Relaxed point defects in SrOF (C2/m)

Each is one defect in a periodic cell, named by the atoms that it adds and removes. Nearby atoms may have rearranged, and its site needn't be the most stable one. Unless it was free, the lattice is the bulk crystal's, which may come from another functional.

One Sr vacancy (F18O18Sr17, charge -2), relaxed in r2SCAN:
53
Lattice="-6.8399 0 6.5487 -2.806 -6.6453 -6.5262 2.806 -6.6453 6.5262" pbc="T T T"
Sr -4.183 -6.646 -4.906
F -1.849 -6.645 -4.169
F -5.2 -6.644 -2.609
O -3.218 -9.71 -0.04
O -3.216 -3.575 -0.047
O -3.379 -8.235 0.147
O -6.45 -7.397 0.068
O -6.449 -5.895 0.067
O -3.389 -5.044 0.16
Sr -1.363 -8.783 1.455
Sr -1.362 -4.506 1.457
Sr -4.546 -11.042 1.599
Sr -7.83 -8.835 1.639
Sr -4.579 -6.645 1.583
Sr -7.829 -4.457 1.64
Sr -4.548 -2.252 1.601
F -2.093 -11 2.421
F 1.026 -8.825 2.434
F 1.027 -4.466 2.434
F -2.091 -2.289 2.425
F -5.38 -8.847 2.482
F -2.184 -6.646 2.456
F -5.386 -4.445 2.486
F -7.741 -9.057 4.035
F -1.429 -8.825 4.036
F -1.43 -4.465 4.038
F -7.745 -4.235 4.034
F -4.653 -11.029 4.098
F -4.581 -6.645 4.092
F -4.653 -2.265 4.099
Sr 0.991 -8.856 4.933
Sr 0.989 -4.432 4.935
Sr -2.232 -11.077 4.952
Sr -5.523 -8.804 4.994
Sr -2.226 -6.646 4.962
Sr -5.529 -4.486 4.994
Sr -2.232 -2.212 4.953
O -6.827 -11.854 6.51
O -3.553 -8.127 6.534
O -0.39 -7.395 6.542
O -0.389 -5.895 6.539
O -3.554 -5.167 6.534
O -6.827 -1.436 6.509
O -6.825 -10.355 6.564
O -3.625 -9.626 6.562
O -6.706 -7.388 6.628
O -6.709 -5.901 6.632
O -3.626 -3.668 6.56
O -6.827 -2.935 6.564
Sr -4.927 -6.647 8.121
F -2.534 -6.646 8.968
F -5.006 -6.644 10.619
Sr -2.555 -6.647 11.467

One Sr vacancy (F18O18Sr17, charge -1, atomic moments summing to 0.9 μB), loosely relaxed in r2SCAN:
53
Lattice="-6.8399 0 6.5487 -2.806 -6.6453 -6.5262 2.806 -6.6453 6.5262" pbc="T T T"
Sr -4.172 -6.645 -4.918
F -1.839 -6.642 -4.191
F -5.283 -6.647 -2.635
O -3.217 -9.679 -0.003
O -3.237 -3.626 0.009
O 0.004 -2.984 0.028
O -3.285 -8.193 0.087
O -6.416 -7.388 0.085
O -6.41 -5.89 0.08
O -3.259 -5.109 0.052
Sr -1.392 -8.834 1.532
Sr -1.397 -4.45 1.546
Sr -4.553 -11.072 1.594
Sr -7.82 -8.835 1.627
Sr -4.538 -6.645 1.581
Sr -7.814 -4.454 1.626
Sr -4.554 -2.21 1.608
F -2.09 -11.018 2.427
F -5.319 -8.86 2.446
F 0.984 -8.772 2.407
F 0.978 -4.515 2.408
F -5.31 -4.427 2.449
F -2.093 -2.268 2.438
F -2.137 -6.644 2.463
F -7.697 -9.102 4.012
F -7.696 -4.186 4.011
F -4.644 -11.044 4.088
F -1.457 -8.842 4.075
F -4.606 -6.645 4.098
F -1.461 -4.45 4.08
F -4.65 -2.246 4.097
Sr -5.476 -8.866 4.927
Sr 0.973 -8.861 4.949
Sr -5.481 -4.428 4.936
Sr 0.978 -4.431 4.949
Sr -2.23 -11.101 4.952
Sr -2.254 -6.646 4.977
Sr -2.23 -2.191 4.964
O -6.82 -11.806 6.506
O -3.607 -9.603 6.544
O -0.41 -7.399 6.547
O -6.787 -7.329 6.533
O -0.407 -5.901 6.542
O -6.826 -1.485 6.506
O -6.819 -10.307 6.571
O -3.655 -8.109 6.581
O -6.811 -5.961 6.554
O -3.648 -5.185 6.575
O -3.623 -3.686 6.551
Sr -4.882 -6.64 8.227
F -2.571 -6.642 8.993
F -5.002 -6.647 10.656
Sr -2.537 -6.644 11.494

One O vacancy (F18O17Sr18, charge -2), relaxed in r2SCAN:
53
Lattice="-6.8399 0 6.5487 -2.806 -6.6453 -6.5262 2.806 -6.6453 6.5262" pbc="T T T"
F -1.909 -6.597 -4.173
F -4.337 -6.662 -2.496
F -1.072 -8.829 -2.447
Sr -1.931 -6.622 -1.547
Sr -4.851 -4.383 -1.412
O -3.216 -9.622 -0.008
O -3.204 -8.11 0.012
O -6.452 -7.362 0.035
O -3.219 -5.445 0.02
O -3.217 -2.976 0.016
O -6.442 -5.866 0.092
Sr -1.586 -4.401 1.443
Sr -4.491 -11.08 1.546
Sr -1.305 -8.962 1.46
Sr -7.836 -8.835 1.604
Sr -4.491 -6.664 1.589
Sr -7.825 -4.446 1.58
Sr -4.725 -2.182 1.735
F 0.961 -4.396 2.411
F -2.078 -11.07 2.514
F -5.458 -8.891 2.501
F -2.051 -6.72 2.498
F -5.385 -4.438 2.521
F -2.297 -2.187 2.552
F -1.272 -8.882 3.949
F -1.604 -4.405 4.013
F -4.466 -11.055 4.082
F -4.613 -6.691 4.134
F -7.841 -4.435 4.071
F -4.783 -2.145 4.217
Sr 1.096 -8.835 4.835
Sr -5.512 -8.98 5.032
Sr -5.425 -4.474 4.984
Sr 0.866 -4.404 4.96
Sr -2.27 -2.194 5.002
Sr -5.483 -13.093 5.051
Sr -2.066 -6.695 5.078
O -6.731 -10.863 6.388
O -0.414 -8.074 6.536
O -6.834 -7.374 6.52
O -6.84 -5.874 6.518
O -0.382 -5.65 6.516
O -6.826 -2.914 6.527
O -6.827 -1.408 6.518
O -3.632 -9.601 6.598
O -3.66 -8.1 6.575
O -3.618 -5.181 6.564
O -3.64 -3.681 6.573
Sr 1.224 -6.668 7.984
Sr -5.032 -6.569 8.095
F -5.7 -8.839 8.886
F -2.647 -6.576 9.072
F -5.024 -6.569 10.621

One O vacancy (F18O17Sr18, charge -4), relaxed in r2SCAN:
53
Lattice="-6.8399 0 6.5487 -2.806 -6.6453 -6.5262 2.806 -6.6453 6.5262" pbc="T T T"
F -1.92 -6.574 -4.128
F -4.287 -6.619 -2.554
F -1.164 -8.833 -2.343
Sr -1.885 -6.562 -1.532
Sr -8.045 -6.569 -1.395
Sr -4.936 -4.407 -1.383
O -0.002 -10.798 0.002
O -3.2 -9.621 -0.036
O -6.438 -8.073 0.042
O -3.176 -8.103 -0.013
O -0.004 -7.351 0.003
O -0.001 -5.849 0.001
O -3.227 -5.453 0.002
O -3.203 -2.982 -0.007
O -6.439 -5.629 0.064
Sr -1.592 -13.207 1.415
Sr -4.711 -11.051 1.409
Sr -4.698 -6.685 1.448
Sr -1.621 -4.449 1.438
Sr -1.323 -8.977 1.478
Sr -7.759 -4.451 1.567
Sr -7.964 -8.837 1.727
Sr -4.723 -2.188 1.682
F -2.155 -2.153 2.443
F -2.215 -11.047 2.518
F -2.105 -6.73 2.491
F 0.922 -4.422 2.457
F -5.591 -8.903 2.612
F -5.253 -4.415 2.582
F -1.252 -8.906 3.942
F -4.629 -11.049 4.036
F -1.589 -4.415 3.973
F -4.751 -6.729 4.057
F -7.762 -4.422 4.091
F -4.65 -2.154 4.102
Sr 1.121 -8.835 4.824
Sr -2.117 -2.185 4.866
Sr 0.914 -4.453 4.984
Sr -5.52 -8.975 5.074
Sr -2.145 -6.686 5.102
Sr -5.217 -4.449 5.113
O -0.401 -8.074 6.511
O -0.405 -5.632 6.487
O -3.61 -5.452 6.548
O -6.838 -2.916 6.546
O -6.836 -1.405 6.544
O -3.641 -9.621 6.587
O -3.663 -8.103 6.563
O -3.636 -2.981 6.559
Sr -4.957 -6.563 8.079
F -5.679 -8.833 8.894
F -2.559 -6.625 9.102
F -4.923 -6.575 10.674

One F vacancy (F17O18Sr18, charge +1), loosely relaxed in r2SCAN:
53
Lattice="-6.8399 0 6.5487 -2.806 -6.6453 -6.5262 2.806 -6.6453 6.5262" pbc="T T T"
Sr -4.304 -6.646 -4.991
F -4.064 -6.644 -2.525
Sr -1.852 -6.646 -1.389
O -3.2 -9.622 -0.011
O -6.445 -7.394 0.037
O -6.442 -5.894 0.031
O -3.203 -3.668 -0.011
O 0.007 -11.839 0.136
O -3.24 -8.129 0.064
O -3.243 -5.161 0.064
O 0.009 -1.454 0.136
Sr -7.725 -8.987 1.509
Sr -7.728 -4.301 1.513
Sr -4.586 -11.086 1.578
Sr -1.366 -8.885 1.593
Sr -4.583 -6.646 1.598
Sr -1.366 -4.412 1.595
Sr -4.589 -2.201 1.584
F -2.162 -6.647 2.438
F -5.401 -4.407 2.448
F -2.216 -11.097 2.461
F -5.401 -8.883 2.45
F -2.217 -2.195 2.462
F -7.941 -8.665 3.945
F -7.94 -4.624 3.951
F -4.677 -11.082 4.111
F -1.423 -8.885 4.08
F -4.682 -6.646 4.067
F -1.424 -4.401 4.079
F -4.676 -2.21 4.111
Sr 0.976 -8.875 4.95
Sr -5.481 -8.835 4.947
Sr -2.273 -6.64 4.932
Sr -5.478 -4.456 4.942
Sr -2.246 -11.092 4.953
Sr 0.972 -4.413 4.954
Sr -2.246 -2.197 4.961
O -6.828 -10.344 6.52
O -3.594 -9.583 6.479
O -3.63 -8.09 6.536
O -0.423 -7.397 6.489
O -0.422 -5.897 6.488
O -3.636 -5.202 6.538
O -3.598 -3.709 6.479
O -6.827 -2.949 6.521
O -6.82 -7.396 6.59
O -6.819 -5.892 6.589
Sr -4.974 -6.648 8.148
F -5.775 -8.858 9.019
F -2.559 -6.644 9.01
F -5.773 -4.431 9.02
F -5.063 -6.644 10.673
Sr -2.689 -6.648 11.521

One F vacancy (F17O18Sr18, charge -1), loosely relaxed in r2SCAN:
53
Lattice="-6.8399 0 6.5487 -2.806 -6.6453 -6.5262 2.806 -6.6453 6.5262" pbc="T T T"
Sr -4.481 -6.638 -4.807
F -1.219 -8.522 -2.746
F -4.164 -6.642 -2.389
Sr -1.673 -11.091 -1.425
Sr -1.678 -2.176 -1.408
Sr -1.852 -6.654 -1.349
O -3.225 -9.655 0.025
O -6.394 -7.398 -0.03
O -6.394 -5.896 -0.027
O -3.219 -3.641 0.025
O -3.239 -8.161 0.085
O -3.233 -5.135 0.074
O 0.058 -12.506 0.276
O 0.069 -0.757 0.29
Sr -4.652 -11.034 1.578
Sr -1.288 -8.893 1.565
Sr -4.607 -6.64 1.591
Sr -1.297 -4.399 1.565
Sr -4.641 -2.257 1.579
F -5.485 -8.864 2.408
F -2.163 -6.651 2.423
F -5.462 -4.421 2.403
F -2.268 -11.043 2.505
F -2.259 -2.233 2.497
F -8.015 -4.834 3.774
F -4.624 -6.651 4.042
F -4.652 -11.064 4.077
F -1.349 -8.857 4.096
F -1.359 -4.433 4.093
F -4.654 -2.219 4.077
Sr -5.538 -8.82 4.942
Sr -2.23 -6.642 4.911
Sr -5.539 -4.477 4.93
Sr -2.212 -11.021 4.975
Sr -2.214 -2.269 4.961
O -3.599 -9.56 6.437
O -3.606 -3.724 6.435
O -6.853 -10.036 6.46
O -3.625 -8.067 6.522
O -0.455 -7.389 6.537
O -0.455 -5.886 6.53
O -3.632 -5.218 6.522
O -6.852 -3.254 6.452
O -6.806 -7.409 6.594
O -6.807 -5.887 6.591
Sr -5.106 -10.96 7.868
Sr -5.119 -2.328 7.874
Sr -4.991 -6.651 8.138
F -2.508 -6.643 8.954
F -5.657 -8.866 9.116
F -5.668 -4.438 9.096
F -4.962 -6.641 10.655
Sr -2.591 -6.641 11.458

One interstitial Sr atom (F18O18Sr19, charge +2), relaxed in r2SCAN:
55
Lattice="-6.8399 0 6.5487 -2.806 -6.6453 -6.5262 2.806 -6.6453 6.5262" pbc="T T T"
Sr -4.289 -6.648 -4.936
F -1.994 -6.646 -4.144
F -4.367 -6.644 -2.338
Sr -1.939 -6.648 -1.531
O -3.106 -8.245 -0.184
O -3.106 -5.049 -0.181
O -0.073 -10.272 -0.135
O -0.073 -3.02 -0.136
O -0.049 -11.768 -0.013
O -3.247 -9.702 0.046
O -3.246 -3.591 0.044
O -0.047 -1.524 -0.014
O -6.426 -7.396 0.273
O -6.426 -5.898 0.273
Sr -4.142 -6.65 1.267
Sr -4.592 -11.113 1.63
Sr -1.373 -8.91 1.561
Sr -1.368 -4.381 1.559
Sr -4.594 -2.178 1.629
F -5.256 -8.739 2.448
F -2.035 -6.645 2.378
F -5.25 -4.556 2.45
F -2.186 -11.083 2.476
F 0.968 -8.84 2.471
F 0.969 -4.455 2.47
F -2.188 -2.212 2.477
Sr -6.565 -6.647 2.723
F -7.652 -8.603 3.866
F -7.653 -4.69 3.867
F -4.603 -6.646 4.048
F -1.493 -8.863 4.058
F -1.495 -4.431 4.058
F -4.664 -11.102 4.151
F -4.663 -2.193 4.151
Sr 0.895 -8.824 4.945
Sr 0.893 -4.467 4.944
Sr -2.288 -11.027 4.953
Sr -5.382 -8.895 4.987
Sr -2.237 -6.649 4.96
Sr -5.385 -4.398 4.989
Sr -2.284 -2.262 4.953
O -6.841 -7.399 6.473
O -0.446 -7.396 6.528
O -6.84 -5.894 6.473
O -0.446 -5.897 6.526
O -3.606 -9.592 6.571
O -3.632 -8.096 6.562
O -3.632 -5.198 6.563
O -3.603 -3.702 6.568
Sr -5.145 -10.848 7.967
Sr -5.146 -2.446 7.967
Sr -5.033 -6.647 8.121
F -2.624 -6.646 9.044
F -5.075 -6.646 10.643
Sr -2.691 -6.648 11.532

One interstitial O atom (F18O19Sr18, charge -2), loosely relaxed in r2SCAN:
55
Lattice="-6.8399 0 6.5487 -2.806 -6.6453 -6.5262 2.806 -6.6453 6.5262" pbc="T T T"
Sr -4.251 -6.655 -4.89
F -2.308 -8.768 -2.727
F -2.262 -4.525 -2.719
F -4.299 -6.643 -2.415
Sr -1.865 -6.648 -1.548
O -0.274 -9.816 -0.609
O -0.269 -3.46 -0.589
O -0.074 -11.198 -0.014
O -6.314 -7.392 -0.016
O -6.315 -5.895 -0.014
O -0.072 -2.074 -0.004
O -3.287 -9.637 0.083
O -3.204 -8.139 0.114
O -3.205 -5.154 0.113
O -3.291 -3.656 0.082
O -8.885 -6.637 1.21
Sr -1.278 -8.974 1.47
Sr -1.284 -4.318 1.476
Sr -4.603 -6.641 1.623
Sr -4.626 -11.112 1.663
Sr -7.799 -8.633 1.697
Sr -7.797 -4.646 1.691
Sr -4.633 -2.188 1.666
F -1.855 -6.648 2.386
F -2.289 -11.082 2.466
F -5.345 -8.912 2.481
F -5.373 -4.381 2.494
F -2.303 -2.214 2.467
F -6.888 -6.689 3.296
F -1.553 -8.864 4.036
F -4.302 -6.636 4.037
F -1.558 -4.431 4.038
F -4.649 -11.086 4.166
F 1.664 -6.646 4.161
F -4.651 -2.201 4.169
Sr -2.183 -11.106 4.948
Sr 0.818 -8.923 4.868
Sr -5.272 -8.747 4.923
Sr -2.117 -6.645 4.928
Sr -5.268 -4.529 4.933
Sr 0.81 -4.371 4.863
Sr -2.181 -2.185 4.943
O -6.764 -7.396 6.474
O -0.407 -7.402 6.534
O -6.765 -5.889 6.473
O -0.402 -5.897 6.531
O -3.618 -9.576 6.567
O -3.553 -8.068 6.565
O -3.551 -5.219 6.57
O -3.609 -3.71 6.573
Sr -5.01 -6.643 8.128
F -5.723 -8.879 8.927
F -5.72 -4.407 8.927
F -2.679 -6.648 9.097
Sr -2.815 -6.643 11.85

One interstitial F atom (F19O18Sr18, charge -1), relaxed in r2SCAN:
55
Lattice="-6.8399 0 6.5487 -2.806 -6.6453 -6.5262 2.806 -6.6453 6.5262" pbc="T T T"
Sr -4.31 -6.652 -4.935
F -2.186 -6.638 -4.068
F -1.101 -8.934 -2.411
F -4.407 -6.654 -2.414
F -1.088 -4.374 -2.415
Sr -1.79 -6.65 -1.654
O -0.007 -11.859 0.001
O -3.201 -9.63 -0.008
O -3.199 -8.125 -0.01
O -6.421 -7.399 -0.009
O -6.423 -5.904 -0.006
O -3.2 -5.18 -0.011
O -3.204 -3.675 -0.01
O -0.007 -1.441 0.007
Sr -1.345 -8.883 1.543
Sr -1.345 -4.425 1.546
Sr -4.593 -11.085 1.569
Sr -4.6 -2.224 1.571
Sr -7.766 -8.72 1.669
Sr -4.617 -6.648 1.653
Sr -7.774 -4.572 1.661
F -5.262 -8.937 2.436
F -2.071 -6.655 2.418
F -5.295 -4.37 2.44
F -2.215 -11.06 2.459
F -2.217 -2.244 2.457
F -6.671 -6.685 3.115
F -4.684 -11.079 4.093
F -1.406 -8.882 4.058
F -4.362 -6.64 4.135
F -1.405 -4.424 4.061
F -4.679 -2.224 4.093
Sr -5.478 -8.786 4.914
Sr -2.17 -6.653 4.928
Sr -5.474 -4.504 4.923
Sr -2.259 -11.077 4.972
Sr 0.989 -8.861 4.953
Sr 0.988 -4.445 4.955
Sr -2.256 -2.23 4.973
O -6.8 -10.356 6.543
O -3.648 -9.625 6.544
O -3.61 -8.122 6.523
O -6.824 -7.4 6.541
O -0.421 -7.405 6.509
O -6.823 -5.904 6.539
O -0.419 -5.904 6.507
O -3.609 -5.18 6.527
O -6.8 -2.944 6.548
O -3.644 -3.676 6.552
Sr -4.979 -6.655 8.09
F -5.764 -8.883 8.982
F -2.571 -6.653 8.983
F -5.759 -4.422 8.982
F -5.062 -6.654 10.599
Sr -2.652 -6.652 11.495

Sr in place of one F atom (F17O18Sr19, charge +1), relaxed in r2SCAN:
54
Lattice="-6.8399 0 6.5487 -2.806 -6.6453 -6.5262 2.806 -6.6453 6.5262" pbc="T T T"
Sr -4.406 -6.648 -4.837
F -4.138 -6.646 -2.406
Sr -1.866 -6.644 -1.303
O -3.153 -8.215 -0.054
O -6.285 -7.4 0.042
O -6.284 -5.894 0.041
O -3.156 -5.079 -0.046
O -3.3 -9.679 0.103
O -3.297 -3.614 0.101
O -9.068 -7.387 0.979
O -9.071 -5.897 0.978
Sr -4.272 -6.65 1.43
Sr -1.322 -8.945 1.543
Sr -1.321 -4.345 1.544
Sr -4.656 -11.106 1.621
Sr -4.65 -2.188 1.619
F -5.557 -8.837 2.324
Sr -7.132 -6.639 2.277
F -5.563 -4.452 2.324
F -2.105 -6.646 2.441
F -2.292 -11.085 2.475
F -2.291 -2.209 2.478
F 1.024 -8.77 2.616
F 1.023 -4.517 2.619
F -7.926 -8.42 3.702
F -7.93 -4.86 3.703
F -4.901 -6.644 3.846
F -4.68 -11.107 4.125
F -1.414 -8.847 4.059
F -1.418 -4.448 4.063
F -4.679 -2.185 4.125
F 1.841 -6.648 4.431
Sr -2.224 -11.036 4.912
Sr -5.577 -8.838 4.867
Sr -5.571 -4.452 4.872
Sr -2.225 -2.257 4.911
Sr -2.318 -6.65 4.988
Sr 0.94 -8.904 5.06
Sr 0.942 -4.391 5.059
O -3.48 -9.446 6.189
O -3.484 -3.841 6.199
O -6.912 -10.111 6.346
O -6.909 -3.178 6.346
O -0.484 -7.396 6.545
O -0.484 -5.898 6.545
O -6.811 -7.402 6.583
O -6.809 -5.887 6.582
O -3.776 -8.073 6.665
O -3.77 -5.223 6.654
Sr -5.049 -10.479 7.715
Sr -5.051 -2.803 7.728
Sr -5.071 -6.641 8.234
F -2.648 -6.648 9.074
Sr -2.648 -6.644 11.647

Sr in place of one F atom (F17O18Sr19, charge +3), loosely relaxed in r2SCAN:
54
Lattice="-6.8399 0 6.5487 -2.806 -6.6453 -6.5262 2.806 -6.6453 6.5262" pbc="T T T"
F -4.012 -6.645 -2.554
Sr -1.918 -6.643 -1.25
O -3.164 -9.61 -0.032
O -3.157 -3.69 -0.042
O -3.291 -8.137 0.126
O -6.503 -7.403 0.149
O -0.008 -7.402 0.056
O -6.504 -5.894 0.149
O -0.007 -5.891 0.056
O -3.296 -5.159 0.134
O 0.162 -11.823 0.41
O 0.165 -1.472 0.412
Sr -4.536 -11.087 1.598
Sr -4.527 -6.648 1.636
Sr -4.534 -2.212 1.595
Sr -1.401 -8.869 1.664
Sr -1.399 -4.423 1.663
Sr -8.068 -6.65 1.875
F -5.438 -8.927 2.383
F -5.438 -4.37 2.382
F -2.24 -11.098 2.468
F -2.213 -6.647 2.521
F -2.24 -2.199 2.466
F 0.958 -8.776 2.616
F 0.96 -4.519 2.617
F -7.893 -8.325 3.606
F -7.893 -4.969 3.6
F -4.701 -11.085 4.123
F -1.419 -8.843 4.095
F -4.733 -6.647 4.104
F -1.419 -4.453 4.096
F -4.697 -2.211 4.12
Sr -5.564 -8.815 4.847
Sr -5.566 -4.476 4.846
Sr -2.212 -11.069 4.927
Sr -2.21 -2.224 4.923
Sr 0.869 -8.784 5.025
Sr -2.411 -6.649 5.036
Sr 0.868 -4.51 5.025
O -3.429 -9.387 6.079
O -3.429 -3.907 6.077
O -6.838 -10.395 6.51
O -0.524 -7.391 6.505
O -0.524 -5.903 6.506
O -6.838 -2.898 6.509
O -3.853 -8.209 6.853
O -3.852 -5.087 6.852
Sr -4.767 -10.347 7.839
Sr -4.771 -2.947 7.837
Sr 1.122 -6.651 8.109
Sr -5.059 -6.649 8.243
F -2.515 -6.648 8.987
F -4.995 -6.647 10.81
Sr -2.65 -6.651 11.45

Sr in place of one F atom (F17O18Sr19, charge +2, atomic moments summing to 0.8 μB), loosely relaxed in r2SCAN:
54
Lattice="-6.8399 0 6.5487 -2.806 -6.6453 -6.5262 2.806 -6.6453 6.5262" pbc="T T T"
Sr -4.428 -6.649 -4.924
F -4.032 -6.647 -2.501
Sr -1.902 -6.645 -1.247
O -3.211 -9.632 0.022
O -3.208 -3.666 0.015
O -3.253 -8.15 0.103
O -6.442 -7.404 0.099
O 0 -7.41 0.057
O -6.445 -5.895 0.099
O 0.002 -5.893 0.055
O -3.257 -5.146 0.109
O 0.169 -12.024 0.401
O 0.174 -1.25 0.412
Sr -4.579 -11.082 1.615
Sr -4.491 -6.649 1.603
Sr -4.575 -2.216 1.611
Sr -1.381 -8.895 1.662
Sr -1.377 -4.398 1.658
Sr -7.934 -6.647 1.905
F -5.498 -8.884 2.342
F -5.499 -4.412 2.339
F -2.268 -11.09 2.487
F -2.196 -6.647 2.512
F -2.268 -2.206 2.487
F 0.978 -8.791 2.641
F 0.981 -4.502 2.641
F -7.929 -8.361 3.626
F -7.929 -4.927 3.622
F -4.705 -11.074 4.119
F -1.377 -8.839 4.11
F -4.733 -6.65 4.059
F -1.376 -4.458 4.108
F -4.703 -2.224 4.115
F 1.814 -6.647 4.225
Sr -5.575 -8.804 4.82
Sr -5.574 -4.493 4.819
Sr -2.208 -11.061 4.934
Sr -2.205 -2.237 4.934
Sr -2.414 -6.646 5.045
Sr 0.947 -8.795 5.096
Sr 0.943 -4.497 5.09
O -3.437 -9.367 6.06
O -3.435 -3.93 6.059
O -6.851 -10.194 6.469
O -0.534 -7.39 6.536
O -0.533 -5.902 6.535
O -6.851 -3.111 6.46
O -3.851 -8.189 6.844
O -3.851 -5.106 6.843
Sr -4.845 -10.364 7.768
Sr -4.853 -2.926 7.763
Sr -5.069 -6.646 8.253
F -2.563 -6.649 9.007
Sr -2.686 -6.651 11.515

O in place of one Sr atom (F18O19Sr17, charge -2), loosely relaxed in r2SCAN:
54
Lattice="-6.8399 0 6.5487 -2.806 -6.6453 -6.5262 2.806 -6.6453 6.5262" pbc="T T T"
Sr -4.188 -6.639 -4.95
F -1.871 -6.656 -4.172
F -5.452 -6.629 -2.709
O -3.284 -7.426 -0.505
O -3.064 -3.562 -0.2
O -3.138 -9.793 -0.06
O -6.411 -7.389 0.073
O -6.429 -5.888 0.06
O -3.586 -8.484 0.436
O -3.688 -4.535 0.705
Sr -1.327 -4.497 1.446
Sr -1.283 -8.78 1.458
Sr -4.497 -2.328 1.534
Sr -4.544 -11.088 1.601
Sr -7.788 -8.822 1.628
Sr -4.62 -6.551 1.64
Sr -7.856 -4.473 1.653
F -2.018 -10.995 2.424
F -2.185 -6.653 2.402
F -2.038 -2.283 2.39
F -5.339 -8.831 2.49
F -5.573 -4.479 2.589
F -7.671 -9.116 4.002
F -1.399 -8.815 4.013
F -1.378 -4.461 4.006
F -4.607 -11.032 4.074
F -4.567 -6.631 4.115
F -7.82 -4.24 4.077
F -4.633 -2.297 4.062
Sr 1.032 -8.804 4.911
Sr -2.2 -6.634 4.933
Sr 1.051 -4.465 4.876
Sr -2.251 -2.183 4.892
Sr -2.181 -11.126 4.971
Sr -5.468 -8.825 4.974
Sr -5.547 -4.495 5.02
O -6.792 -11.862 6.471
O -6.802 -10.363 6.542
O -3.577 -9.657 6.517
O -3.504 -8.157 6.499
O -0.369 -7.371 6.505
O -0.374 -5.867 6.51
O -3.538 -5.158 6.507
O -3.569 -3.658 6.548
O -6.782 -1.419 6.482
O -6.645 -7.422 6.606
O -6.789 -2.916 6.56
O -6.716 -5.941 6.658
Sr -4.885 -6.664 8.089
F -2.523 -6.671 8.925
F -5.766 -4.472 8.935
F -5.785 -8.827 8.963
F -4.952 -6.64 10.57
Sr -2.48 -6.652 11.422

O in place of one Sr atom (F18O19Sr17, charge -1, atomic moments summing to 0.8 μB), loosely relaxed in r2SCAN:
54
Lattice="-6.8399 0 6.5487 -2.806 -6.6453 -6.5262 2.806 -6.6453 6.5262" pbc="T T T"
Sr -4.175 -6.642 -4.953
F -1.853 -6.655 -4.178
F -5.42 -6.631 -2.702
O -3.144 -7.454 -0.502
O -3.035 -3.581 -0.2
O -3.148 -9.801 -0.031
O -6.377 -7.394 0.077
O -6.415 -5.894 0.076
O -3.571 -8.468 0.424
O -3.684 -4.533 0.707
Sr -1.339 -8.845 1.539
Sr -1.355 -4.449 1.491
Sr -4.479 -2.318 1.522
Sr -4.533 -11.114 1.61
Sr -7.787 -8.821 1.609
Sr -7.847 -4.463 1.639
Sr -4.604 -6.547 1.651
F -2.026 -11.016 2.442
F 0.999 -8.753 2.373
F -2.145 -6.652 2.403
F -2.037 -2.272 2.39
F -5.31 -8.856 2.463
F -5.556 -4.442 2.559
F -7.651 -9.141 3.98
F -1.441 -8.834 4.047
F -1.406 -4.443 4.024
F -4.598 -2.278 4.046
F -4.595 -11.053 4.075
F -4.6 -6.628 4.133
F -7.782 -4.21 4.062
Sr -5.435 -8.896 4.92
Sr 1.024 -8.804 4.921
Sr -2.228 -6.637 4.949
Sr 1.041 -4.468 4.889
Sr -2.222 -2.158 4.889
Sr -2.164 -11.15 4.987
Sr -5.497 -4.402 4.958
O -6.8 -11.821 6.474
O -3.575 -9.633 6.511
O -3.611 -8.136 6.545
O -0.385 -7.368 6.503
O -6.808 -7.344 6.495
O -6.772 -5.997 6.531
O -0.391 -5.865 6.511
O -3.554 -3.673 6.534
O -6.779 -1.446 6.482
O -6.81 -10.318 6.556
O -3.624 -5.169 6.557
O -6.78 -2.944 6.566
Sr -4.81 -6.669 8.181
F -2.526 -6.687 8.944
F -5.81 -4.548 8.891
F -4.926 -6.643 10.598
Sr -2.467 -6.655 11.453

O in place of one Sr atom (F18O19Sr17, charge -3, atomic moments summing to 0.9 μB), loosely relaxed in r2SCAN:
54
Lattice="-6.8399 0 6.5487 -2.806 -6.6453 -6.5262 2.806 -6.6453 6.5262" pbc="T T T"
Sr -4.176 -6.695 -4.901
F -1.836 -6.709 -4.19
F -5.676 -6.7 -2.799
Sr -4.975 -4.57 -1.542
O -3.65 -6.737 -1.109
O -2.725 -7.022 -0.166
O -3.049 -3.647 -0.165
O -3.244 -9.671 0.032
O -6.408 -7.46 0.073
O -6.454 -5.962 0.081
O -3.722 -4.485 0.837
Sr -1.39 -8.822 1.358
Sr -4.466 -11.056 1.544
Sr -1.338 -4.539 1.48
Sr -7.803 -8.887 1.636
Sr -4.558 -6.643 1.561
Sr -4.5 -2.322 1.599
Sr -7.859 -4.502 1.668
F 1.029 -8.855 2.438
F -5.309 -8.847 2.448
F -1.963 -2.324 2.447
F -1.896 -11.072 2.458
F -2.157 -6.715 2.478
F 1.004 -4.492 2.457
F -5.58 -4.598 2.596
F -7.647 -9.139 4.012
F -4.577 -11.039 4.075
F -1.445 -8.877 4.057
F -4.541 -6.697 4.094
F -1.449 -4.522 4.05
F -7.81 -4.272 4.083
F -4.659 -2.369 4.092
Sr 1.003 -8.859 4.93
Sr -5.439 -8.873 4.971
Sr -2.21 -6.703 4.978
Sr -5.543 -4.561 5.022
Sr 0.933 -4.395 5.024
Sr -2.171 -2.242 4.981
O -6.806 -11.875 6.487
O -0.371 -5.963 6.549
O -3.55 -5.218 6.538
O -6.784 -1.472 6.487
O -6.783 -10.374 6.555
O -3.568 -9.694 6.563
O -3.523 -8.19 6.553
O -6.6 -7.454 6.591
O -0.371 -7.465 6.56
O -3.631 -3.719 6.563
O -6.799 -2.971 6.569
O -6.734 -5.98 6.69
Sr -4.919 -6.679 8.153
F -2.596 -6.7 8.95
F -5.019 -6.661 10.636
Sr -2.485 -6.685 11.41
